Relaxed structures from a DFT study of these cases:
- an O vacancy with added N near the interface of amorphous Al2O3 on amorphous InGaZnO4
- an O vacancy near the interface of amorphous Al2O3 on amorphous InGaZnO4

They can include metastable forms and reference structures, such as a clean host or a free molecule. Learned potentials proposed many of the starting structures, and made any amorphous part.

A periodic cell (Al52Ga20In20NO157Zn20, net moment 1 μB), relaxed in HSE06:
270
Lattice="11 0 0 0 11 0 0 0 25.6374" pbc="T T T"
O 7.577 9.458 0.221
O 0.268 9.899 0.217
Ga 8.308 3.745 0.296
In 2.585 3.949 0.479
O 5.699 7.187 0.639
Zn 6.918 0.224 0.653
Zn 3.549 0.549 0.674
In 9.409 9.068 1.041
Ga 5.687 5.303 1.063
O 8.978 5.32 1.074
In 3.579 7.514 1.064
O 1.39 7.702 1.116
O 5.833 3.222 1.167
In 10.951 6.126 1.152
O 3.835 5.393 1.282
O 3.056 2.215 1.636
O 9.087 2.679 1.607
Zn 10.997 2.879 1.608
O 3.341 9.808 1.581
O 0.391 0.947 1.714
Zn 1.462 9.643 1.811
O 0.916 4.469 2.186
O 5.812 0.286 2.322
O 9.653 7.529 2.517
O 8.803 10.56 2.47
Ga 5.813 2.108 2.562
O 6.378 5.566 2.853
Zn 8.438 5.796 2.925
Ga 10.367 0.287 3.071
O 4.292 7.699 3.069
Ga 2.847 2.025 3.434
Zn 8.858 2.86 3.513
O 0.408 9.72 3.479
In 4.269 9.879 3.461
O 1.066 6.714 3.706
O 7.169 2.052 3.807
O 4.604 2.665 3.877
Ga 10.747 7.973 3.944
Zn 4.996 4.675 3.973
Ga 1.354 4.872 3.965
O 2.906 0.351 4.122
In 7.375 10.908 4.117
O 9.301 4.552 4.259
Zn 2.883 7.116 4.264
In 6.012 7.33 4.279
O 1.647 3.008 4.37
O 6.023 9.386 4.405
O 10.121 1.454 4.469
O 3.214 5.181 4.564
O 7.888 6.906 5.003
Zn 1.607 10.185 5.021
O 2.967 8.834 5.117
Ga 5.697 2.409 5.502
O 6.17 4.209 5.521
O 8.74 10.075 5.489
Zn 0.128 2.969 5.673
O 10.62 8.122 5.736
O 6.564 0.879 5.927
O 0.858 4.92 5.886
In 8.239 5.012 5.947
O 5.054 6.851 6.12
In 2.786 4.046 6.377
In 9.766 0.547 6.464
O 4.134 2.332 6.586
In 8.644 8.236 6.556
Zn 0.276 6.554 6.713
O 0.819 10.751 6.713
In 3.867 8.312 6.922
O 9.724 2.605 7.017
Zn 2.732 0.955 7.113
O 1.487 2.545 7.188
O 4.147 10.41 7.286
Zn 5.631 5.413 7.383
O 9.387 6.319 7.361
O 1.73 7.717 7.601
In 6.371 10.828 7.658
O 7.423 4.448 7.779
O 7.056 8.825 7.801
Ga 0.819 9.328 7.91
O 3.994 4.507 7.999
O 8.44 0.43 8.13
In 8.087 2.565 8.486
O 6.086 1.895 8.647
Ga 4.42 2.732 8.553
O 10.134 9.082 8.648
In 0.25 3.029 8.822
Zn 8.555 5.522 9.003
O 4.194 8.347 9.017
O 3.336 1.183 9.121
Ga 3.887 10.246 9.175
O 5.912 6.13 9.282
O 1.976 9.79 9.343
O 10.974 1.108 9.566
O 9.431 3.793 9.608
Zn 2.265 7.635 9.568
In 6.288 8.157 9.636
O 5.701 10.391 9.774
O 1.71 3.912 9.975
In 9.376 10.921 9.954
Ga 9.987 7.921 10.139
Zn 1.67 0.518 10.168
O 8.33 7.073 10.211
O 4.532 3.445 10.367
Ga 4.702 5.304 10.376
O 0.496 6.954 10.377
Zn 6.145 1.241 10.549
O 8.097 1.483 10.582
O 3.214 6.45 10.76
Ga 2.878 3.026 11.171
O 9.76 9.386 11.308
In 1.251 5.369 11.553
O 2.189 1.432 11.738
In 9.171 2.849 11.714
Zn 7.528 6.285 11.947
O 3.367 9.37 11.88
O 5.43 5.949 12.034
Ga 4.218 7.532 11.996
O 5.883 8.5 11.955
O 10.957 3.724 12.107
O 5.263 1.215 12.237
O 8.055 4.508 12.337
Zn 4.986 10.335 12.422
O 2.854 4.278 12.486
O 10.164 1.171 12.838
Ga 0.99 1.296 13.119
Ga 9.791 8.912 13.097
O 8.284 7.756 13.189
O 0.541 8.264 13.445
Ga 2.275 9.114 13.365
Zn 4.34 4.914 13.453
O 3.267 7.352 13.531
O 0.623 5.598 13.632
Ga 5.938 2.032 13.699
O 7.795 2.188 13.774
Al 0.049 3.982 13.849
Ga 6.682 8.436 13.769
O 5.857 3.834 14.011
Al 7.711 4.084 14.022
O 1.526 10.759 13.957
O 6.245 10.188 14.082
O 1.076 2.65 14.334
O 9.484 9.915 14.582
Al 0.648 6.952 14.664
In 9.286 1.03 14.792
N 9.45 3.874 14.823
O 7.458 5.613 15.016
O 3.093 9.223 15.131
O 5.74 7.623 15.231
Al 3.647 7.506 15.346
O 5.324 1.451 15.383
O 4.144 5.702 15.369
O 10.189 7.21 15.604
Al 1.942 10.434 15.703
Al 6.182 10.928 15.684
Al 5.843 5.696 15.845
O 1.978 6.75 15.757
O 3.088 3.407 15.877
Al 9.833 8.954 16.04
Al 1.398 2.541 16.114
Al 8.616 6.485 16.087
O 7.824 0.291 16.233
Al 2.497 5.053 16.152
O 2.234 1.01 16.324
O 10.524 1.876 16.364
Al 4.609 2.755 16.436
O 0.732 4.264 16.433
O 8.195 8.251 16.376
O 0.449 9.656 16.4
Al 9.836 3.551 16.7
O 5.767 4.097 16.779
O 5.527 9.757 16.809
Al 6.514 8.228 16.942
O 8.91 5.121 17.209
O 8.075 2.768 17.272
O 3.967 7.676 17.304
O 6.67 6.403 17.358
Al 7.293 4.276 17.64
O 2.714 10.161 17.694
Al 7.912 1.12 17.795
O 4.304 1.916 17.942
O 2.614 5.229 17.913
Al 4.187 9.321 17.86
O 1.523 2.525 18.127
Al 0.967 9.569 18.116
Al 2.632 1.046 18.167
Al 2.759 6.893 18.366
O 10.28 3.467 18.538
Al 1.126 4.321 18.485
O 1.382 7.938 18.579
O 10.194 9.07 18.601
O 6.494 0.515 18.664
O 6.74 8.491 18.723
O 9.346 0.79 18.765
Al 10.901 1.787 18.767
O 0.862 0.18 18.887
O 0.093 5.739 18.85
Al 7.203 6.775 19.15
Al 9.456 5.031 19.225
O 7.451 4.731 19.338
O 8.935 6.815 19.346
Al 10.693 7.415 19.283
Al 5.121 1.49 19.485
O 4.554 9.343 19.64
Al 9.492 10.284 19.678
Al 6.386 9.957 19.805
O 3.352 0.86 19.897
O 3.471 6.763 19.976
O 1.841 4.266 20.307
O 5.953 6.383 20.357
O 0.441 1.885 20.526
O 5.984 2.791 20.458
O 7.999 10.166 20.518
Al 0.972 0.167 20.766
Al 6.148 4.615 20.787
Al 4.856 7.76 20.758
O 5.579 0.342 20.896
O 2.065 9.735 20.865
O 9.772 4.696 20.952
Al 2.939 5.461 21.031
O 0.117 7.442 21.005
Al 3.755 10.444 20.963
O 10.436 10.353 21.118
Al 1.315 3.031 21.454
O 6.21 8.778 21.462
O 4.367 4.559 21.623
Al 6.598 1.657 21.817
Al 0.074 5.758 21.814
Al 1.668 8.148 21.777
O 3.629 8.269 22.015
Al 7.596 9.615 22.143
O 8.259 2.339 22.247
O 1.847 6.274 22.158
O 7.182 4.847 22.303
Al 8.865 4.192 22.391
O 2.686 2.446 22.489
O 1.006 0.413 22.575
O 0.466 3.99 22.636
O 3.869 10.937 22.764
Al 4.14 3.356 22.903
Al 10.604 10.212 22.897
O 7.002 0.104 23.017
O 9.053 9.062 23.005
O 5.607 2.388 23.125
O 9.796 5.924 23.093
Al 2.47 0.853 23.313
O 0.752 8.813 23.277
O 5.038 6.452 23.595
Al 4.154 7.917 23.636
Al 6.579 5.753 23.708
Al 5.355 10.837 23.729
Al 9.288 7.445 23.762
Al 8.693 1.711 23.861
O 9.982 0.52 24.186
O 9.315 3.534 24.191
O 7.588 7.15 24.191
O 5.372 9.131 24.244
Al 0.099 3.927 24.319
O 4.058 3.471 24.67
O 2.837 8.047 24.766
O 2.148 0.54 24.973
Al 5.714 2.646 25.015
Al 1.045 8.375 25.009
O 6.691 4.605 25.098
O 5.198 0.811 25.22
O 7.503 1.958 25.176
O 0.998 5.121 25.223
O 10.265 7.647 25.233
Al 6.562 8.21 25.184
O 0.569 2.562 25.322
Al 0.434 0.735 25.483

A periodic cell (Al52Ga20In20NO157Zn20, charge -1), relaxed in HSE06:
270
Lattice="11 0 0 0 11 0 0 0 25.6374" pbc="T T T"
O 7.579 9.454 0.214
O 0.269 9.891 0.21
Ga 8.313 3.74 0.296
In 2.582 3.944 0.48
Zn 6.919 0.219 0.654
Zn 3.549 0.545 0.675
O 5.71 7.183 0.653
In 9.411 9.064 1.034
Ga 5.686 5.296 1.069
O 8.98 5.313 1.081
In 3.582 7.509 1.063
O 1.39 7.699 1.114
O 5.819 3.212 1.168
In 10.953 6.12 1.157
O 3.834 5.39 1.272
O 3.045 2.209 1.634
O 9.09 2.67 1.603
Zn 10.998 2.865 1.606
O 3.343 9.798 1.572
O 0.387 0.934 1.707
Zn 1.464 9.643 1.806
O 0.917 4.453 2.178
O 5.805 0.277 2.314
O 9.651 7.524 2.506
O 8.801 10.553 2.461
Ga 5.816 2.097 2.563
O 6.377 5.548 2.854
Zn 8.437 5.793 2.935
Ga 10.365 0.276 3.07
O 4.297 7.687 3.061
Ga 2.844 2.018 3.433
Zn 8.863 2.848 3.512
O 0.407 9.711 3.468
In 4.266 9.867 3.456
O 1.063 6.7 3.676
O 7.179 2.035 3.792
O 4.602 2.651 3.872
Ga 10.749 7.963 3.929
Zn 4.999 4.662 3.983
Ga 1.346 4.86 3.957
O 2.892 0.335 4.097
In 7.378 10.898 4.116
Zn 2.882 7.096 4.244
O 9.309 4.54 4.255
In 6.014 7.317 4.281
O 1.637 2.996 4.367
O 6.027 9.373 4.388
O 10.121 1.442 4.463
O 3.207 5.165 4.544
O 7.898 6.891 4.984
Zn 1.601 10.175 5.02
O 2.957 8.819 5.084
Ga 5.674 2.396 5.513
O 6.17 4.187 5.52
O 8.749 10.074 5.484
Zn 0.109 2.97 5.671
O 10.624 8.111 5.715
O 6.538 0.857 5.905
O 0.851 4.922 5.868
In 8.252 5.001 5.949
O 5.036 6.829 6.1
In 2.769 4.035 6.363
In 9.768 0.54 6.478
O 4.104 2.318 6.565
In 8.661 8.229 6.555
Zn 0.283 6.557 6.717
O 0.82 10.743 6.71
In 3.854 8.31 6.894
O 9.693 2.602 6.992
Zn 2.702 0.948 7.117
O 1.458 2.55 7.183
O 9.398 6.31 7.349
O 4.098 10.411 7.256
Zn 5.618 5.397 7.39
O 1.724 7.718 7.591
In 6.36 10.823 7.643
O 7.037 8.805 7.746
O 7.433 4.455 7.77
Ga 0.826 9.331 7.928
O 3.968 4.492 7.976
O 8.431 0.423 8.132
In 8.083 2.569 8.484
Ga 4.399 2.731 8.546
O 6.08 1.931 8.608
O 10.127 9.069 8.613
In 0.254 3.03 8.837
Zn 8.555 5.519 9.014
O 4.181 8.341 8.962
O 3.313 1.194 9.105
Ga 3.881 10.24 9.16
O 5.9 6.08 9.27
O 1.977 9.787 9.362
O 10.987 1.084 9.514
O 9.439 3.791 9.597
Zn 2.296 7.616 9.565
In 6.282 8.123 9.575
O 5.688 10.446 9.677
O 1.698 3.924 9.991
In 9.368 10.949 9.971
Ga 9.998 7.911 10.113
Zn 1.674 0.517 10.183
O 8.361 7.058 10.196
O 4.534 3.425 10.367
Ga 4.722 5.289 10.422
O 0.52 6.965 10.369
Zn 6.121 1.247 10.514
O 8.091 1.52 10.567
O 3.239 6.453 10.777
Ga 2.874 3.041 11.172
O 9.801 9.394 11.274
In 1.273 5.392 11.58
O 5.962 8.408 11.634
O 2.171 1.459 11.737
In 9.136 2.907 11.726
O 3.491 9.398 11.891
Zn 7.451 6.407 11.992
Ga 4.306 7.541 11.991
O 10.904 3.808 12.142
O 5.424 5.908 12.077
O 5.372 1.066 12.247
O 8.014 4.573 12.334
Zn 5.295 10.141 12.413
O 2.874 4.279 12.489
O 10.168 1.185 12.802
Ga 0.983 1.341 13.127
Ga 9.878 8.947 13.058
O 8.372 7.775 13.222
O 0.62 8.311 13.427
Ga 2.384 9.171 13.351
Zn 4.353 4.9 13.497
O 3.35 7.402 13.545
Ga 5.966 1.978 13.68
O 0.716 5.634 13.657
O 7.824 2.215 13.754
Al 10.982 4.066 13.894
O 1.541 10.791 13.941
O 5.837 3.762 14
Al 7.686 4.096 14.013
O 6.356 10.076 14.162
O 1.013 2.698 14.342
Ga 7.175 8.447 14.431
O 9.515 9.938 14.543
Al 0.711 7.017 14.652
In 9.297 1.066 14.77
N 9.445 4.159 14.893
O 7.354 5.648 15.003
O 3.103 9.256 15.157
O 5.329 1.418 15.372
O 4.145 5.71 15.391
Al 3.685 7.537 15.363
O 5.717 7.625 15.393
O 10.163 7.206 15.543
Al 9.024 5.817 15.632
Al 1.914 10.445 15.684
Al 6.196 10.913 15.725
O 1.997 6.788 15.786
O 3.092 3.41 15.87
Al 5.828 5.772 15.948
Al 9.787 8.937 16.014
Al 1.39 2.566 16.109
O 7.832 0.364 16.227
Al 2.516 5.071 16.16
O 8.037 8.516 16.172
O 2.201 1.019 16.315
O 10.509 1.883 16.37
Al 4.631 2.762 16.402
O 0.425 9.633 16.381
O 0.764 4.283 16.479
Al 9.783 3.517 16.714
O 5.761 4.111 16.791
O 5.535 9.777 16.891
Al 6.518 8.206 17.052
O 8.053 2.811 17.304
O 8.898 5.137 17.277
O 3.944 7.701 17.343
O 6.589 6.398 17.504
Al 7.27 4.342 17.676
O 2.685 10.182 17.707
Al 7.915 1.155 17.801
O 4.313 1.915 17.915
O 2.629 5.239 17.927
Al 4.157 9.345 17.872
Al 2.641 1.059 18.145
O 1.526 2.517 18.141
Al 0.937 9.571 18.099
Al 2.741 6.905 18.38
O 10.287 3.463 18.546
Al 1.124 4.327 18.459
O 1.363 7.954 18.598
O 10.153 9.061 18.582
O 6.51 0.543 18.684
O 9.34 0.805 18.776
Al 10.905 1.788 18.778
O 6.826 8.514 18.788
O 0.827 0.163 18.9
O 0.099 5.745 18.859
Al 9.463 5.031 19.231
Al 7.224 6.77 19.208
Al 10.681 7.416 19.298
O 7.453 4.728 19.394
O 8.948 6.807 19.439
Al 5.123 1.507 19.471
O 4.569 9.351 19.648
Al 9.487 10.291 19.675
Al 6.399 9.982 19.819
O 3.36 0.872 19.879
O 3.466 6.777 19.989
O 1.844 4.269 20.31
O 5.959 6.4 20.413
O 0.446 1.876 20.538
O 5.968 2.8 20.469
O 8.003 10.215 20.551
Al 0.969 0.155 20.767
Al 6.149 4.623 20.805
Al 4.857 7.775 20.769
O 5.571 0.357 20.903
O 2.087 9.745 20.88
O 9.793 4.673 20.96
Al 2.942 5.464 21.033
O 0.135 7.442 21.015
Al 3.768 10.471 20.956
O 10.442 10.325 21.116
Al 1.321 3.032 21.45
O 6.207 8.803 21.487
O 4.366 4.565 21.638
Al 6.592 1.664 21.815
Al 0.085 5.751 21.814
Al 1.684 8.144 21.781
O 3.631 8.253 22.033
O 8.255 2.335 22.246
O 1.854 6.267 22.172
Al 7.601 9.627 22.157
O 7.186 4.839 22.322
Al 8.869 4.184 22.389
O 2.69 2.434 22.484
O 0.998 0.404 22.582
O 0.482 3.984 22.645
O 3.872 10.935 22.767
Al 4.137 3.352 22.904
Al 10.606 10.2 22.896
O 7.004 0.111 23.035
O 9.055 9.057 23.012
O 5.608 2.391 23.131
O 9.802 5.917 23.092
Al 2.467 0.844 23.311
O 0.758 8.807 23.28
O 5.045 6.445 23.632
Al 4.157 7.907 23.647
Al 6.586 5.745 23.721
Al 5.355 10.83 23.733
Al 9.292 7.437 23.759
Al 8.681 1.698 23.859
O 9.975 0.512 24.186
O 9.315 3.526 24.19
O 7.595 7.143 24.197
Al 0.099 3.921 24.32
O 5.37 9.127 24.256
O 4.053 3.464 24.671
O 2.837 8.04 24.77
O 2.148 0.533 24.972
Al 5.71 2.639 25.018
Al 1.046 8.366 25.009
O 6.696 4.599 25.111
O 5.195 0.807 25.22
O 7.5 1.954 25.18
O 0.994 5.116 25.226
O 10.268 7.639 25.231
Al 6.563 8.202 25.187
O 0.569 2.554 25.32
Al 0.431 0.727 25.476

A periodic cell (Al52Ga20In20NO157Zn20, charge +4, net moment 1 μB), relaxed in HSE06:
270
Lattice="11 0 0 0 11 0 0 0 25.6374" pbc="T T T"
Ga 8.255 3.757 0.019
O 7.61 9.435 0.248
O 0.299 9.982 0.216
In 2.651 4.023 0.488
O 5.713 7.231 0.554
Zn 3.5 0.616 0.717
Zn 6.612 10.905 0.84
O 9.088 5.242 1.02
Ga 5.722 5.362 1.052
In 3.657 7.625 1.069
O 1.49 7.791 1.121
In 9.455 9.159 1.11
O 5.875 3.246 1.175
In 0.102 6.21 1.227
O 3.882 5.468 1.332
Zn 0.013 2.997 1.527
O 0.218 1.069 1.622
O 9.032 3.101 1.6
O 3.373 9.88 1.633
O 3.021 2.292 1.658
Zn 1.498 9.719 1.783
O 0.904 4.52 2.266
O 5.622 0.387 2.36
O 9.719 7.531 2.513
Ga 5.848 2.172 2.6
O 8.795 10.544 2.643
O 6.444 5.687 2.811
Zn 8.453 5.875 2.832
Ga 10.382 0.37 3.066
O 4.428 7.843 3.097
O 0.435 9.8 3.441
Ga 2.921 2.126 3.464
In 4.34 10.02 3.526
Zn 8.857 2.958 3.568
O 1.145 6.783 3.696
O 7.175 2.052 3.888
O 4.662 2.789 3.905
Zn 5.002 4.847 3.929
Ga 10.814 8.022 3.931
Ga 1.345 4.925 4.031
O 2.974 0.478 4.225
O 9.278 4.698 4.18
O 10.087 1.611 4.34
Zn 2.966 7.206 4.251
In 6.136 7.553 4.274
O 1.738 3.066 4.449
In 7.645 0.07 4.466
O 6.137 9.648 4.547
O 3.232 5.278 4.621
Zn 1.628 10.251 4.949
O 8.002 7.164 4.976
O 3.042 8.934 5.117
Ga 5.772 2.578 5.524
O 6.188 4.383 5.459
Zn 0.178 2.689 5.626
O 10.758 8.235 5.722
In 8.255 5.248 5.831
O 0.826 4.909 5.902
O 8.85 10.337 5.967
O 5.185 6.944 6.081
O 6.895 1.364 6.36
In 2.768 4.08 6.369
O 4.212 2.446 6.634
In 8.77 8.35 6.625
Zn 0.349 6.583 6.653
O 1.066 10.803 6.734
In 4.024 8.402 6.875
Zn 2.842 0.956 6.998
O 9.828 2.44 7.089
O 1.553 2.565 7.218
Zn 5.659 5.469 7.287
O 9.452 6.404 7.291
O 4.369 10.477 7.308
In 9.986 0.328 7.387
O 1.923 7.622 7.515
O 7.441 4.588 7.638
Ga 1.037 9.215 7.686
O 7.079 8.882 7.812
In 6.487 10.889 7.808
In 7.946 2.624 8.083
O 4.006 4.583 8.096
O 10.28 9.181 8.306
Ga 4.358 2.704 8.616
O 8.332 0.562 8.741
In 0.183 3.081 8.715
O 6.071 2.09 8.883
Zn 8.537 5.631 8.877
O 4.244 8.355 8.988
O 3.315 1.16 9.057
O 2.045 9.758 9.247
Ga 3.945 10.27 9.179
O 5.895 6.109 9.35
O 10.865 1.07 9.398
O 9.327 3.864 9.433
Zn 2.359 7.727 9.566
In 6.293 8.154 9.593
Zn 1.611 0.505 9.916
Ga 4.389 5.26 9.909
O 8.427 7.265 9.948
Ga 10.052 8.191 9.871
O 5.69 10.416 9.93
O 1.53 4.029 9.974
O 0.492 7.118 10.158
O 4.239 3.478 10.456
In 9.333 0.388 10.69
Zn 6.17 1.405 10.667
O 3.174 6.382 10.779
Ga 2.592 3.052 11.199
O 9.69 9.412 11.19
O 7.979 1.776 11.363
In 1.069 5.553 11.375
In 9.012 3.537 11.464
O 1.984 1.38 11.564
Zn 8.03 6.958 11.795
O 3.486 9.209 11.832
O 7.834 5.076 12.012
O 6.031 8.275 11.96
O 10.863 3.58 12.132
Ga 4.282 7.381 12.065
Zn 5.136 10.192 12.181
O 5.172 1.094 12.254
O 5.247 5.817 12.473
O 2.343 4.114 12.723
O 10.194 0.351 12.78
Ga 0.943 0.991 12.998
Ga 9.977 9.282 13.078
Al 6.603 4.954 13.22
O 0.366 5.717 13.319
O 8.437 8.009 13.298
O 0.59 8.362 13.384
Ga 2.398 9.068 13.354
Zn 3.915 4.796 13.528
O 3.194 7.302 13.535
Ga 5.781 1.881 13.727
O 5.55 3.654 13.721
Al 0.698 3.978 13.687
Ga 6.727 8.424 13.863
O 8.207 3.24 14.028
O 1.727 10.698 13.966
N 7.84 2.088 14.076
O 6.272 10.176 14.071
O 0.79 2.28 14.223
Al 0.61 6.952 14.506
O 7.209 5.688 14.751
O 9.55 9.807 14.807
In 9.419 0.792 14.944
O 3.193 9.205 15.172
O 5.682 7.613 15.285
O 5.26 1.377 15.44
O 4.051 5.661 15.356
Al 3.584 7.482 15.354
O 0.808 4.304 15.542
O 10.194 7.083 15.538
O 1.907 6.752 15.66
Al 1.987 10.359 15.743
Al 6.142 10.848 15.698
O 3.021 3.325 15.819
Al 8.579 6.376 15.765
Al 5.728 5.728 15.862
Al 1.284 2.528 15.969
Al 2.409 5.036 16.038
Al 9.887 8.758 16.184
O 7.762 0.24 16.286
O 10.356 2.052 16.306
O 8.178 8.066 16.343
O 2.019 0.978 16.386
O 0.516 9.526 16.434
Al 4.517 2.693 16.46
O 5.655 4.064 16.673
O 8.724 4.907 16.771
O 5.541 9.682 16.843
Al 9.42 3.32 17.014
Al 6.525 8.153 16.963
O 3.929 7.611 17.311
O 7.791 2.676 17.379
O 6.59 6.272 17.386
Al 7.123 4.315 17.606
O 2.711 10.132 17.708
O 2.494 5.192 17.814
Al 7.768 1.005 17.869
Al 4.178 9.264 17.856
O 4.16 1.902 17.987
O 1.322 2.633 18.068
Al 2.512 1.009 18.179
Al 0.99 9.505 18.154
Al 2.767 6.826 18.383
O 1.353 7.826 18.588
O 10.179 8.983 18.56
O 6.356 0.42 18.709
O 9.298 0.719 18.726
O 9.959 3.358 18.683
O 6.782 8.409 18.729
Al 1.321 4.287 18.768
O 0.833 0.194 18.863
Al 10.815 1.779 18.873
O 0.091 5.526 18.99
Al 7.218 6.7 19.144
O 7.461 4.677 19.32
O 8.966 6.678 19.27
Al 10.704 7.292 19.282
Al 4.991 1.399 19.52
Al 9.414 4.917 19.466
O 4.555 9.264 19.63
Al 9.478 10.21 19.655
Al 6.358 9.871 19.833
O 3.268 0.757 19.946
O 3.516 6.658 19.972
O 5.905 2.741 20.427
O 2.039 4.167 20.389
O 5.976 6.319 20.359
O 7.988 10.134 20.508
O 0.468 1.911 20.55
Al 0.993 0.157 20.757
Al 6.103 4.563 20.797
Al 4.888 7.698 20.762
O 1.978 9.65 20.79
O 5.543 0.266 20.961
O 0.08 7.375 21.009
Al 3.694 10.268 21.024
Al 3.022 5.449 21.146
O 10.432 10.363 21.081
O 9.699 4.698 21.179
O 6.248 8.715 21.438
Al 1.382 2.979 21.552
Al 6.526 1.608 21.728
O 4.419 4.513 21.715
Al 1.613 8.132 21.772
Al 0.126 5.758 21.94
O 3.66 8.377 21.947
Al 7.632 9.528 22.133
O 8.19 2.184 22.194
O 1.915 6.334 22.158
O 7.125 4.74 22.306
Al 8.706 3.911 22.387
O 2.737 2.376 22.522
O 1.022 0.382 22.556
O 0.634 4.064 22.649
O 3.829 10.859 22.811
Al 4.176 3.268 22.945
Al 10.609 10.194 22.87
O 9.096 9.026 22.984
O 7.116 0.05 23.076
O 5.556 2.16 23.131
Al 2.465 0.811 23.345
O 0.75 8.809 23.281
O 10.206 6.036 23.389
O 5.087 6.579 23.439
Al 6.579 5.789 23.649
Al 4.19 8.038 23.594
Al 5.364 10.923 23.704
Al 8.407 1.272 23.754
Al 9.405 7.475 23.849
O 9.928 0.45 24.122
O 9.27 3.736 24.069
O 7.666 7.134 24.138
O 5.464 9.195 24.19
Al 0.031 4.182 24.282
O 4.131 3.458 24.692
O 2.895 8.162 24.75
O 2.105 0.67 25.008
Al 1.09 8.448 25.026
O 7.507 2.029 25.086
Al 5.712 2.574 25.086
O 6.67 4.703 25.083
Al 6.625 8.211 25.104
O 0.386 2.678 25.236
O 5.207 0.772 25.277
O 1.099 5.177 25.297
Al 0.355 0.848 25.423
O 10.284 7.736 25.368
